Relaxed point defects in PdPt3P3As5 (R3)

Each is one defect in a periodic cell, named by the atoms that it adds and removes. Nearby atoms may have rearranged, and its site needn't be the most stable one. Unless it was free, the lattice is the bulk crystal's, which may come from another functional.

One Pd vacancy (As20P12Pd3Pt12, charge +2), relaxed in r2SCAN:
47
Lattice="0 0 -10.1541 0 -9.6876 -3.3847 -8.3897 4.8438 -3.3847" pbc="T T T"
As -8.383 -0.027 -14.028
Pt -2.09 -6.096 -13.497
Pt -6.26 -5.983 -13.54
Pt -6.24 1.114 -13.521
As -8.379 -4.847 -13.036
As -6.316 -2.33 -12.252
As -7.41 2.916 -12.303
As -3.277 -4.292 -12.229
As -3.034 -0.65 -12.216
P -2.107 -7.377 -11.476
P -5.164 -5.397 -11.458
P -6.294 -0.131 -11.464
P -1.206 -1.847 -11.422
As -4.21 2.419 -10.639
Pt -0.078 -7.289 -10.176
Pd -8.389 0.002 -10.24
Pt -6.28 -3.717 -10.088
Pt -2.065 -3.594 -10.13
Pt -4.286 0 -10.142
As -4.206 -2.428 -9.63
As -2.125 0.126 -8.943
As -7.241 1.771 -8.858
As -3.022 -5.518 -8.848
As -7.438 -1.901 -8.829
P -1.133 -6.625 -8.089
P -6.163 -4.969 -8.051
P -0.939 -2.954 -8.104
P -5.346 0.662 -8.089
As -4.171 -2.418 -7.257
Pd -4.198 2.42 -6.857
Pt -2.023 -1.288 -6.778
Pt -6.233 -1.138 -6.759
Pt -2.046 -8.412 -6.748
Pt -4.235 -4.844 -6.74
As -8.387 0.012 -6.249
As -2.094 -4.704 -5.465
As -7.192 -3.073 -5.547
As -3.23 0.526 -5.485
As -6.291 2.525 -5.446
P -1.043 -7.668 -4.715
P -5.334 -4.201 -4.713
P -2.083 -2.513 -4.666
P -5.129 -0.562 -4.703
As -0.009 -0.004 -3.871
Pd -4.202 -2.417 -3.465
Pt -0.075 -2.406 -3.338
As -4.188 2.412 -2.863

One Pd vacancy (As20P12Pd3Pt12, charge -2, atomic moments summing to 1.3 μB), loosely relaxed in r2SCAN:
47
Lattice="0 0 -10.1541 0 -9.6876 -3.3847 -8.3897 4.8438 -3.3847" pbc="T T T"
As -8.382 -0.017 -14.029
Pt -2.066 -6.107 -13.513
Pt -6.246 -5.989 -13.545
Pt -6.255 1.138 -13.509
As -8.385 -4.838 -13.036
As -7.447 3.054 -12.355
As -3.259 -4.305 -12.234
As -6.309 -2.306 -12.244
P -2.085 -7.415 -11.477
P -5.146 -5.402 -11.46
P -6.303 -0.114 -11.465
P -1.162 -1.819 -11.432
As -4.194 2.417 -10.648
Pt -0.068 -7.265 -10.141
Pt -6.238 -3.722 -10.129
Pt -2.062 -3.593 -10.136
Pt -4.277 0 -10.137
As -4.195 -2.424 -9.635
As -2.058 0.087 -8.944
As -7.221 1.776 -8.868
As -3.036 -5.518 -8.849
As -7.454 -1.926 -8.823
P -1.146 -6.613 -8.061
P -0.904 -2.942 -8.105
P -5.337 0.656 -8.082
P -6.292 -4.928 -8.026
As -4.184 -2.434 -7.258
As -8.379 4.838 -7.256
Pd -4.191 2.415 -6.859
Pt -2.052 -8.411 -6.751
Pt -4.245 -4.848 -6.763
Pd -0.001 -4.84 -6.834
Pt -2.053 -1.278 -6.766
Pt -6.238 -1.155 -6.745
As -4.193 -7.263 -6.252
As -8.381 0.004 -6.253
As -7.303 -3.118 -5.553
As -2.1 -4.723 -5.459
As -3.244 0.53 -5.481
As -6.289 2.574 -5.446
P -5.379 -4.164 -4.713
P -2.083 -2.533 -4.682
P -5.138 -0.559 -4.694
P -0.989 -7.816 -4.644
Pd -4.199 -2.42 -3.464
Pt -0.062 -2.417 -3.364
As -3.019 -0.667 -2.074

One Pd vacancy (As20P12Pd3Pt12, charge -4), relaxed in r2SCAN:
47
Lattice="0 0 -10.1541 0 -9.6876 -3.3847 -8.3897 4.8438 -3.3847" pbc="T T T"
As -8.387 -0.013 -14.028
Pt -2.066 -6.104 -13.524
Pt -6.248 -5.996 -13.546
Pt -6.259 1.136 -13.506
As -7.431 3.083 -12.386
As -3.262 -4.303 -12.232
As -6.31 -2.3 -12.247
P -2.093 -7.445 -11.482
P -5.148 -5.396 -11.457
P -6.301 -0.113 -11.468
P -1.098 -1.787 -11.39
As -4.193 2.414 -10.647
Pd -8.389 0.006 -10.234
Pt -0.066 -7.261 -10.144
Pt -6.244 -3.718 -10.13
Pt -2.077 -3.593 -10.148
Pt -4.274 0.001 -10.126
As -0.002 -9.679 -9.654
As -4.198 -2.42 -9.636
As -2.032 0.045 -8.951
As -3.038 -5.519 -8.851
As -7.218 1.776 -8.88
As -7.483 -1.924 -8.821
P -1.154 -6.618 -8.061
P -0.9 -2.926 -8.12
P -5.331 0.665 -8.084
P -6.298 -4.903 -7.996
As -4.183 -2.431 -7.256
As -8.381 4.829 -7.252
Pt -2.056 -8.408 -6.75
Pt -4.232 -4.849 -6.764
Pt -2.07 -1.267 -6.751
Pd -4.2 2.42 -6.848
Pt -6.234 -1.148 -6.749
As -8.386 0.002 -6.254
As -4.194 -7.265 -6.249
As -7.311 -3.116 -5.589
As -2.089 -4.727 -5.455
As -3.245 0.537 -5.479
As -6.304 2.594 -5.441
P -5.389 -4.152 -4.719
P -2.088 -2.547 -4.68
P -5.138 -0.556 -4.7
P -0.988 -7.87 -4.606
Pd -4.203 -2.421 -3.464
Pt -0.071 -2.435 -3.374
As -2.986 -0.7 -2.063

One Pd vacancy (As20P12Pd3Pt12, charge +1, atomic moments summing to 0.6 μB), loosely relaxed in r2SCAN:
47
Lattice="0 0 -10.1541 0 -9.6876 -3.3847 -8.3897 4.8438 -3.3847" pbc="T T T"
As -8.381 -0.024 -14.024
Pt -2.089 -6.096 -13.502
Pt -6.252 -5.978 -13.532
Pt -6.247 1.125 -13.514
As -8.382 -4.846 -13.031
As -6.314 -2.315 -12.253
As -7.415 2.981 -12.309
As -3.268 -4.296 -12.228
P -2.096 -7.379 -11.478
P -5.155 -5.396 -11.459
P -6.302 -0.123 -11.463
P -1.208 -1.858 -11.431
As -4.213 2.424 -10.644
Pt -0.079 -7.278 -10.153
Pt -6.26 -3.712 -10.124
Pt -2.066 -3.597 -10.123
Pt -4.288 0.004 -10.143
As -4.203 -2.427 -9.636
As -2.108 0.13 -8.965
As -7.236 1.77 -8.863
As -3.024 -5.525 -8.844
As -7.437 -1.92 -8.821
P -1.138 -6.627 -8.073
P -6.174 -4.969 -8.082
P -0.918 -2.948 -8.104
P -5.341 0.661 -8.086
As -4.177 -2.425 -7.259
As -8.388 4.836 -7.251
Pd -4.19 2.417 -6.856
Pd -0.004 -4.841 -6.846
Pt -2.028 -1.289 -6.783
Pt -6.238 -1.149 -6.757
Pt -2.043 -8.416 -6.741
Pt -4.232 -4.847 -6.742
As -8.387 0.003 -6.246
As -2.098 -4.707 -5.462
As -7.247 -3.098 -5.519
As -3.23 0.524 -5.483
As -6.287 2.531 -5.449
P -1.039 -7.695 -4.7
P -5.349 -4.187 -4.703
P -2.087 -2.515 -4.67
P -5.132 -0.561 -4.701
Pd -4.202 -2.416 -3.466
Pt -0.069 -2.416 -3.352
As -4.189 2.412 -2.867
As -3.038 -0.657 -2.067

One Pd vacancy (As20P12Pd3Pt12, charge -1, atomic moments summing to 1.9 μB), loosely relaxed in r2SCAN:
47
Lattice="0 0 -10.1541 0 -9.6876 -3.3847 -8.3897 4.8438 -3.3847" pbc="T T T"
As -8.386 -0.022 -14.027
Pt -2.076 -6.1 -13.508
Pt -6.253 -5.994 -13.547
Pt -6.25 1.121 -13.51
As -8.384 -4.843 -13.041
As -7.425 3.008 -12.358
As -3.267 -4.304 -12.227
As -6.313 -2.313 -12.247
P -2.099 -7.417 -11.483
P -5.16 -5.398 -11.461
P -6.306 -0.121 -11.463
P -1.179 -1.829 -11.426
As -4.2 2.417 -10.643
Pd -4.199 -7.263 -10.234
Pt -0.071 -7.277 -10.161
Pt -6.261 -3.711 -10.114
Pt -2.07 -3.596 -10.134
Pt -4.289 0.002 -10.133
As -4.202 -2.421 -9.631
As -2.083 0.086 -8.948
As -7.228 1.773 -8.869
As -3.026 -5.517 -8.846
As -7.455 -1.904 -8.824
P -1.137 -6.621 -8.075
P -0.913 -2.943 -8.108
P -5.339 0.667 -8.081
P -6.214 -4.949 -8.042
As -4.175 -2.425 -7.256
As -8.388 4.838 -7.257
Pt -2.049 -8.409 -6.75
Pd -0.004 -4.84 -6.846
Pt -2.047 -1.276 -6.765
Pt -4.233 -4.845 -6.746
Pt -6.228 -1.139 -6.749
As -8.383 0.007 -6.251
As -7.249 -3.094 -5.574
As -2.094 -4.716 -5.453
As -3.237 0.534 -5.479
As -6.301 2.549 -5.44
P -1.005 -7.774 -4.654
P -5.367 -4.174 -4.712
P -2.088 -2.528 -4.677
P -5.13 -0.561 -4.696
Pd -4.199 -2.421 -3.457
Pt -0.07 -2.418 -3.363
As -4.191 2.418 -2.862
As -3.019 -0.66 -2.063

One Pd vacancy (As20P12Pd3Pt12, charge -3, atomic moments summing to 0.7 μB), loosely relaxed in r2SCAN:
47
Lattice="0 0 -10.1541 0 -9.6876 -3.3847 -8.3897 4.8438 -3.3847" pbc="T T T"
As -8.385 -0.011 -14.026
Pt -6.255 -5.987 -13.553
Pt -2.069 -6.114 -13.507
Pt -6.258 1.144 -13.513
As -7.455 3.082 -12.388
As -3.262 -4.302 -12.235
As -6.309 -2.3 -12.245
P -2.097 -7.423 -11.468
P -5.148 -5.4 -11.463
P -6.3 -0.109 -11.468
P -1.088 -1.805 -11.408
As -4.201 2.418 -10.647
Pt -0.067 -7.257 -10.139
Pt -6.241 -3.721 -10.13
Pt -2.074 -3.596 -10.145
Pt -4.275 0.004 -10.132
As -0.002 -9.676 -9.653
As -4.195 -2.419 -9.635
As -2.048 0.084 -8.941
As -7.22 1.775 -8.886
As -3.037 -5.522 -8.847
As -7.459 -1.926 -8.818
P -1.153 -6.622 -8.056
P -0.914 -2.921 -8.124
P -5.333 0.665 -8.087
P -6.285 -4.937 -8.015
As -4.184 -2.433 -7.258
As -8.378 4.822 -7.253
Pd -0.003 -4.837 -6.851
Pt -4.233 -4.851 -6.765
Pt -2.065 -1.27 -6.754
Pd -4.2 2.421 -6.85
Pt -2.047 -8.426 -6.737
Pt -6.232 -1.148 -6.745
As -8.385 -0.001 -6.251
As -4.188 -7.268 -6.249
As -7.315 -3.1 -5.568
As -2.094 -4.731 -5.456
As -3.247 0.536 -5.47
As -6.301 2.574 -5.451
P -5.392 -4.151 -4.722
P -2.087 -2.547 -4.682
P -5.139 -0.555 -4.692
P -0.98 -7.837 -4.617
Pd -4.202 -2.419 -3.468
Pt -0.07 -2.44 -3.383
As -2.985 -0.705 -2.058

One Pt vacancy (As20P12Pd4Pt11, charge +2), loosely relaxed in r2SCAN:
47
Lattice="0 0 -10.1541 0 -9.6876 -3.3847 -8.3897 4.8438 -3.3847" pbc="T T T"
As -7.259 -3.053 -15.594
P -5.363 -4.174 -14.816
As -4.181 -7.252 -14.011
Pt -2.051 -6.111 -13.494
Pt -6.243 -5.989 -13.529
Pt -6.271 1.135 -13.517
As -3.237 -4.255 -12.192
As -6.316 -2.308 -12.247
As -7.44 2.942 -12.244
P -5.15 -5.377 -11.474
P -6.28 -0.135 -11.454
P -2.106 -7.381 -11.444
As -8.384 -4.814 -10.667
As -0.114 -4.682 -10.594
Pd -4.194 -7.264 -10.248
Pt -4.226 -0.04 -10.165
Pt -0.124 -7.222 -10.118
Pt -6.251 -3.724 -10.13
As -4.089 -2.631 -9.693
As -7.415 -1.909 -8.86
As -2.1 0.101 -8.862
As -7.201 1.751 -8.898
As -3.141 -5.49 -8.791
P -1.176 -6.568 -8.099
P -6.293 -4.969 -8.058
P -5.313 0.626 -8.11
P -0.918 -3.018 -8.046
As -4.206 -2.446 -7.271
Pd -0.005 -4.865 -6.851
Pt -2.059 -8.404 -6.764
Pt -2.063 -1.319 -6.76
Pt -6.242 -1.15 -6.765
Pt -4.305 -4.846 -6.709
As -0.004 -0.017 -6.288
As -8.372 0.006 -6.249
As -2.122 -4.741 -5.457
As -3.238 0.521 -5.472
As -6.292 2.528 -5.485
P -0.964 -7.79 -4.7
P -2.088 -2.547 -4.695
P -5.172 -0.527 -4.699
Pd -0.004 -9.675 -3.472
Pd -4.198 -2.413 -3.467
Pt -0.037 -2.426 -3.43
As -4.206 2.396 -2.864
As -3.038 -0.689 -2.086
P -1.01 -1.648 -1.465

One Pt vacancy (As20P12Pd4Pt11, charge -2, atomic moments summing to 1.3 μB), loosely relaxed in r2SCAN:
47
Lattice="0 0 -10.1541 0 -9.6876 -3.3847 -8.3897 4.8438 -3.3847" pbc="T T T"
P -5.347 -4.194 -14.842
Pt -2.065 -6.128 -13.518
Pt -6.246 -5.995 -13.53
Pt -6.264 1.132 -13.516
As -3.196 -4.263 -12.191
As -6.31 -2.312 -12.24
As -7.466 2.94 -12.232
P -2.097 -7.378 -11.465
P -5.118 -5.373 -11.488
P -6.284 -0.13 -11.464
As -4.19 2.413 -10.653
As -0.113 -4.753 -10.558
Pd -4.201 -7.252 -10.241
Pd -8.381 -0.007 -10.228
Pt -0.085 -7.242 -10.146
Pt -6.258 -3.707 -10.132
Pt -4.266 -0.025 -10.148
As -4.097 -2.514 -9.729
As -3.045 -5.376 -8.912
As -7.426 -1.896 -8.85
As -2.111 0.104 -8.853
As -7.222 1.761 -8.869
P -1.191 -6.577 -8.107
P -6.287 -4.964 -8.082
P -5.342 0.637 -8.086
P -0.952 -3.011 -8.044
As -4.196 -2.434 -7.323
Pd -8.388 -4.84 -6.86
Pt -2.057 -8.415 -6.764
Pt -4.27 -4.846 -6.761
Pt -6.25 -1.147 -6.755
Pt -2.063 -1.292 -6.742
As -4.195 -7.26 -6.266
As -0.002 0 -6.261
As -2.113 -4.735 -5.46
As -7.228 -3.063 -5.467
As -3.257 0.549 -5.478
As -6.3 2.535 -5.469
P -0.944 -7.823 -4.698
P -2.096 -2.545 -4.696
P -5.158 -0.54 -4.7
As 0 -0.007 -3.883
Pd -4.203 -2.431 -3.47
Pt -0.066 -2.418 -3.391
As -0.008 -4.839 -2.813
As -3.006 -0.696 -2.074
P -1.103 -1.819 -1.314

One Pt vacancy (As20P12Pd4Pt11, charge -4), loosely relaxed in r2SCAN:
47
Lattice="0 0 -10.1541 0 -9.6876 -3.3847 -8.3897 4.8438 -3.3847" pbc="T T T"
P -5.344 -4.191 -14.837
As -4.19 -7.266 -14.044
Pt -2.067 -6.128 -13.525
Pt -6.246 -5.996 -13.53
Pt -6.258 1.125 -13.518
As -3.169 -4.231 -12.192
As -6.312 -2.311 -12.236
As -7.495 2.917 -12.212
P -2.093 -7.374 -11.468
P -5.095 -5.356 -11.5
P -6.283 -0.127 -11.467
P -1.09 -1.849 -11.442
As -0.116 -4.767 -10.521
Pd -4.202 -7.254 -10.227
Pt -0.074 -7.257 -10.155
Pd -8.368 0.001 -10.22
Pt -6.264 -3.701 -10.129
Pt -4.273 -0.012 -10.143
As -4.098 -2.504 -9.764
As -8.389 4.837 -9.638
As -3.056 -5.355 -8.932
As -7.227 1.758 -8.873
As -7.418 -1.893 -8.845
As -2.113 0.102 -8.849
P -1.202 -6.568 -8.111
P -6.285 -4.966 -8.088
P -1.004 -3.034 -8.066
P -5.346 0.639 -8.088
As -4.188 -2.431 -7.348
Pd -8.383 -4.839 -6.869
Pt -2.055 -8.413 -6.764
Pt -4.265 -4.852 -6.761
Pt -6.248 -1.153 -6.757
Pt -2.058 -1.285 -6.726
As -4.192 -7.258 -6.269
As -2.109 -4.737 -5.463
As -7.227 -3.069 -5.468
As -3.265 0.557 -5.475
As -6.303 2.532 -5.464
P -0.934 -7.826 -4.7
P -2.097 -2.544 -4.695
P -5.164 -0.541 -4.708
As -0.003 -0.013 -3.879
Pd -4.214 -2.431 -3.478
Pt -0.07 -2.414 -3.392
As -0.007 -4.844 -2.783
As -2.99 -0.699 -2.069

One Pt vacancy (As20P12Pd4Pt11, charge +3, atomic moments summing to 0.6 μB), loosely relaxed in r2SCAN:
47
Lattice="0 0 -10.1541 0 -9.6876 -3.3847 -8.3897 4.8438 -3.3847" pbc="T T T"
As -7.262 -3.04 -15.587
P -5.359 -4.167 -14.828
As -4.186 -7.256 -14.014
Pt -2.066 -6.109 -13.489
Pt -6.239 -5.984 -13.527
Pt -6.263 1.139 -13.515
As -3.308 -4.276 -12.266
As -7.406 2.972 -12.26
As -6.322 -2.306 -12.248
P -5.165 -5.395 -11.459
P -6.27 -0.136 -11.452
P -2.106 -7.382 -11.439
As -0.091 -4.69 -10.559
Pt -4.229 -0.04 -10.169
Pt -0.125 -7.224 -10.111
Pt -6.257 -3.727 -10.135
As -4.102 -2.632 -9.724
As -8.387 4.835 -9.667
As -2.101 0.107 -8.871
As -7.207 1.755 -8.884
As -3.155 -5.532 -8.783
As -7.418 -1.914 -8.846
P -1.182 -6.589 -8.095
P -6.29 -4.967 -8.066
P -5.315 0.612 -8.122
P -0.811 -2.976 -7.94
As -0.001 -9.662 -7.274
As -4.198 -2.451 -7.3
Pd -8.389 -4.816 -6.859
Pd -4.2 2.407 -6.867
Pt -2.061 -8.409 -6.765
Pd -0.005 -4.881 -6.847
Pt -2.046 -1.323 -6.772
Pt -6.244 -1.148 -6.763
Pt -4.306 -4.845 -6.713
As -8.387 0.003 -6.216
As -2.129 -4.746 -5.455
As -3.232 0.51 -5.481
As -6.295 2.519 -5.484
P -0.973 -7.783 -4.695
P -2.086 -2.547 -4.7
P -5.171 -0.523 -4.713
Pd -4.208 -2.4 -3.478
Pt -0.046 -2.434 -3.421
As -4.199 2.395 -2.87
As -3.046 -0.676 -2.093
P -1.005 -1.601 -1.48

One Pt vacancy (As20P12Pd4Pt11, charge -1, atomic moments summing to 0.6 μB), loosely relaxed in r2SCAN:
47
Lattice="0 0 -10.1541 0 -9.6876 -3.3847 -8.3897 4.8438 -3.3847" pbc="T T T"
P -5.35 -4.197 -14.84
Pt -2.066 -6.135 -13.527
Pt -6.248 -5.996 -13.532
Pt -6.276 1.139 -13.517
As -3.204 -4.277 -12.214
As -6.31 -2.31 -12.242
As -7.462 2.944 -12.227
P -2.101 -7.377 -11.468
P -5.123 -5.375 -11.497
P -6.282 -0.132 -11.463
As -4.192 2.407 -10.656
As -0.128 -4.729 -10.587
Pd -4.2 -7.244 -10.255
Pd -8.378 -0.01 -10.222
Pt -4.248 -0.036 -10.157
Pt -0.098 -7.23 -10.136
Pt -6.249 -3.713 -10.133
As -4.088 -2.545 -9.694
As -0.002 -9.683 -9.645
As -3.041 -5.363 -8.903
As -7.422 -1.904 -8.853
As -2.103 0.103 -8.85
As -7.219 1.767 -8.868
P -1.186 -6.563 -8.109
P -6.289 -4.967 -8.076
P -5.34 0.64 -8.088
P -0.936 -2.998 -8.014
As -4.195 -2.433 -7.296
As -8.385 4.842 -7.264
Pt -2.056 -8.414 -6.766
Pt -4.274 -4.84 -6.758
Pt -6.248 -1.142 -6.758
Pt -2.066 -1.287 -6.732
As -2.115 -4.734 -5.46
As -7.23 -3.06 -5.465
As -3.259 0.552 -5.477
As -6.298 2.538 -5.478
P -0.943 -7.827 -4.7
P -2.097 -2.547 -4.694
P -5.162 -0.534 -4.698
Pd -4.206 -2.432 -3.477
Pd -8.387 4.84 -3.469
Pt -0.065 -2.425 -3.387
As -4.201 2.421 -2.887
As -0.012 -4.841 -2.838
As -3.007 -0.711 -2.072
P -1.104 -1.824 -1.317

One Pt vacancy (As20P12Pd4Pt11, charge -3, atomic moments summing to 0.7 μB), loosely relaxed in r2SCAN:
47
Lattice="0 0 -10.1541 0 -9.6876 -3.3847 -8.3897 4.8438 -3.3847" pbc="T T T"
P -5.347 -4.195 -14.839
Pt -2.069 -6.132 -13.534
Pt -6.247 -5.997 -13.533
Pt -6.268 1.13 -13.517
As -3.176 -4.247 -12.211
As -6.312 -2.31 -12.236
As -7.497 2.916 -12.207
P -2.099 -7.373 -11.471
P -5.1 -5.357 -11.507
P -1.098 -1.849 -11.455
P -6.282 -0.13 -11.466
As -4.193 2.414 -10.662
As -0.121 -4.747 -10.562
Pd -4.2 -7.243 -10.239
Pd -8.366 -0.001 -10.217
Pt -0.085 -7.244 -10.148
Pt -6.256 -3.705 -10.127
Pt -4.26 -0.023 -10.147
As -4.095 -2.526 -9.723
As -8.388 4.843 -9.638
As -3.039 -5.333 -8.921
As -7.224 1.762 -8.874
As -7.419 -1.899 -8.847
As -2.107 0.1 -8.844
P -1.192 -6.558 -8.109
P -6.286 -4.968 -8.08
P -5.344 0.643 -8.085
P -1 -3.028 -8.045
As -4.186 -2.429 -7.318
As -8.387 4.836 -7.261
Pt -2.054 -8.414 -6.766
Pt -4.265 -4.844 -6.761
Pt -6.247 -1.153 -6.758
Pt -2.057 -1.283 -6.716
As -4.196 -7.262 -6.274
As -2.108 -4.734 -5.464
As -7.23 -3.072 -5.467
As -3.265 0.56 -5.477
As -6.298 2.535 -5.469
P -0.936 -7.83 -4.7
P -2.098 -2.545 -4.69
P -5.165 -0.536 -4.706
Pd -4.217 -2.434 -3.482
Pd -8.388 4.837 -3.478
Pt -0.065 -2.421 -3.39
As -0.008 -4.845 -2.816
As -2.999 -0.708 -2.07

One As vacancy (As19P12Pd4Pt12, charge +3), relaxed in r2SCAN:
47
Lattice="0 0 -10.1541 0 -9.6876 -3.3847 -8.3897 4.8438 -3.3847" pbc="T T T"
P -5.344 -4.188 -14.85
Pt -6.235 -5.973 -13.512
Pt -6.259 1.139 -13.491
Pt -2.052 -6.207 -13.41
As -6.324 -2.321 -12.254
As -3.211 -4.342 -12.225
As -7.419 2.979 -12.234
P -5.153 -5.37 -11.466
P -6.22 -0.129 -11.481
P -2.118 -7.425 -11.396
As -0.012 -4.829 -10.669
As -4.183 2.413 -10.61
Pd -8.295 0.013 -10.298
Pt -0.103 -7.256 -10.155
Pt -6.248 -3.713 -10.139
Pt -2.054 -3.555 -10.148
Pt -4.272 -0.003 -10.138
As -4.193 -2.423 -9.656
As -3.069 -5.488 -8.878
As -7.416 -1.88 -8.865
As -2.103 0.081 -8.869
As -7.207 1.781 -8.891
P -1.168 -6.557 -8.051
P -6.317 -4.972 -8.132
P -0.936 -2.982 -8.106
P -5.338 0.658 -8.075
As -0.016 -9.658 -7.271
As -4.233 -2.434 -7.279
Pd -8.373 -4.837 -6.858
Pd -4.208 2.423 -6.865
Pt -4.381 -4.838 -6.818
Pt -6.245 -1.129 -6.762
Pt -2.049 -8.379 -6.738
Pt -2.06 -1.37 -6.734
As -0.013 -0.007 -6.274
As -4.175 -7.222 -6.22
As -7.222 -3.056 -5.475
As -6.308 2.515 -5.486
As -3.235 0.534 -5.438
P -0.946 -7.777 -4.685
P -5.164 -0.544 -4.697
P -2.115 -2.336 -4.624
Pd -4.167 -2.416 -3.505
Pt -0.133 -2.415 -3.414
As -0.019 -4.865 -2.908
As -3.019 -0.617 -2.076
P -1.143 -1.762 -1.31

One As vacancy (As19P12Pd4Pt12, charge -1), loosely relaxed in r2SCAN:
47
Lattice="0 0 -10.1541 0 -9.6876 -3.3847 -8.3897 4.8438 -3.3847" pbc="T T T"
As -7.266 -3.101 -15.566
P -5.346 -4.186 -14.829
As -4.159 -7.272 -14.036
As -8.388 0.047 -14.006
Pt -2.041 -6.13 -13.509
Pt -6.208 -5.98 -13.499
Pt -6.265 1.163 -13.513
As -3.232 -4.3 -12.23
As -6.333 -2.335 -12.246
As -7.449 3.005 -12.194
P -5.129 -5.399 -11.462
P -6.29 -0.127 -11.452
P -2.074 -7.382 -11.436
Pd -4.204 -7.257 -10.225
Pt -0.085 -7.21 -10.13
Pt -6.259 -3.724 -10.145
Pt -2.043 -3.536 -10.143
Pt -4.267 0.005 -10.123
As -4.194 -2.405 -9.633
As -7.439 -1.908 -8.862
As -7.256 1.796 -8.871
As -3.033 -5.492 -8.847
As -2.091 0.117 -8.803
P -1.129 -6.606 -8.081
P -6.309 -4.955 -8.083
P -0.939 -2.949 -8.058
P -5.36 0.671 -8.071
As -4.214 -2.428 -7.271
Pt -2.027 -8.418 -6.777
Pd -0.003 -4.842 -6.848
Pt -4.275 -4.837 -6.747
Pt -2.081 -1.295 -6.711
Pt -6.252 -1.153 -6.745
As -4.196 -7.259 -6.258
As -8.382 -0.009 -6.245
As -2.105 -4.732 -5.454
As -3.227 0.541 -5.474
As -6.329 2.545 -5.475
P -0.935 -7.836 -4.708
P -2.103 -2.537 -4.676
P -5.143 -0.533 -4.688
As -0.012 -0.085 -4.315
Pd -4.205 -2.412 -3.453
Pt -0.081 -2.43 -3.389
As -3.021 -0.645 -2.09
P -1.119 -1.746 -1.338
Pd -0.01 0.004 -0.071

One As vacancy (As19P12Pd4Pt12, charge -3), loosely relaxed in r2SCAN:
47
Lattice="0 0 -10.1541 0 -9.6876 -3.3847 -8.3897 4.8438 -3.3847" pbc="T T T"
As -7.253 -3.098 -15.603
P -5.351 -4.191 -14.853
As -8.382 -0.03 -14.037
Pt -2.045 -6.159 -13.51
Pt -6.245 -5.987 -13.524
Pt -6.275 1.139 -13.535
As -8.359 -4.83 -12.549
As -3.23 -4.307 -12.244
As -6.3 -2.326 -12.242
As -7.438 2.987 -12.234
P -5.154 -5.38 -11.464
P -6.291 -0.117 -11.479
P -2.057 -7.398 -11.448
As -4.188 2.416 -10.666
Pd -4.192 -7.263 -10.244
Pt -6.243 -3.702 -10.152
Pt -2.006 -3.554 -10.159
Pt -4.263 0.008 -10.157
Pt -0.062 -7.287 -10.117
As -4.167 -2.411 -9.684
As -3.012 -5.504 -8.859
As -7.455 -1.899 -8.881
As -7.264 1.801 -8.861
As -2.092 0.103 -8.838
P -1.118 -6.646 -8.052
P -6.32 -4.954 -8.14
P -0.929 -2.941 -8.08
P -5.361 0.667 -8.09
As -4.196 -2.414 -7.325
Pd -0.01 -4.828 -6.859
Pt -2.069 -8.392 -6.751
Pt -4.299 -4.831 -6.782
Pt -6.258 -1.164 -6.767
Pt -2.05 -1.284 -6.737
As -8.379 -0.027 -6.282
As -2.13 -4.716 -5.466
As -3.23 0.55 -5.467
As -6.35 2.543 -5.509
P -0.933 -7.837 -4.727
P -2.083 -2.502 -4.696
P -5.146 -0.54 -4.718
Pd -0.001 -9.682 -3.488
Pd -4.201 -2.405 -3.48
Pt -0.112 -2.448 -3.403
As -4.24 2.438 -2.899
As -3.018 -0.639 -2.11
P -1.121 -1.743 -1.383

One As vacancy (As19P12Pd4Pt12, charge -5), loosely relaxed in r2SCAN:
47
Lattice="0 0 -10.1541 0 -9.6876 -3.3847 -8.3897 4.8438 -3.3847" pbc="T T T"
As -7.286 -3.101 -15.552
P -5.385 -4.204 -14.815
As -8.383 0.029 -14.024
Pt -2.015 -6.145 -13.501
Pt -6.193 -5.996 -13.533
Pt -6.256 1.161 -13.51
As -3.231 -4.309 -12.219
As -6.346 -2.345 -12.244
As -7.435 3.007 -12.2
P -5.158 -5.374 -11.48
P -6.259 -0.124 -11.471
P -2.057 -7.396 -11.427
As -4.147 2.366 -10.604
Pd -4.201 -7.241 -10.233
Pd -8.381 0.017 -10.233
Pt -0.088 -7.222 -10.112
Pt -6.258 -3.709 -10.147
Pt -2.033 -3.543 -10.127
Pt -4.227 -0.037 -10.145
As -4.199 -2.438 -9.56
As -7.447 -1.888 -8.861
As -7.245 1.833 -8.895
As -3.033 -5.499 -8.832
As -2.065 0.099 -8.797
P -1.132 -6.639 -8.067
P -6.311 -4.943 -8.093
P -0.921 -2.933 -8.059
P -5.357 0.663 -8.084
As -0.007 -9.673 -7.721
As -4.247 -2.454 -7.188
Pt -2.043 -8.405 -6.762
Pt -2.079 -1.297 -6.764
Pt -4.318 -4.87 -6.741
Pt -6.295 -1.157 -6.737
As -2.115 -4.724 -5.454
As -3.216 0.53 -5.487
As -6.331 2.557 -5.48
P -0.936 -7.825 -4.715
P -2.094 -2.504 -4.716
P -5.149 -0.533 -4.703
Pd -4.203 -2.426 -3.468
Pt -0.077 -2.382 -3.404
As 0.001 -4.796 -2.883
As -4.191 2.408 -2.831
As -3.013 -0.662 -2.097
P -1.128 -1.753 -1.343
Pd -0.012 0.006 -0.087
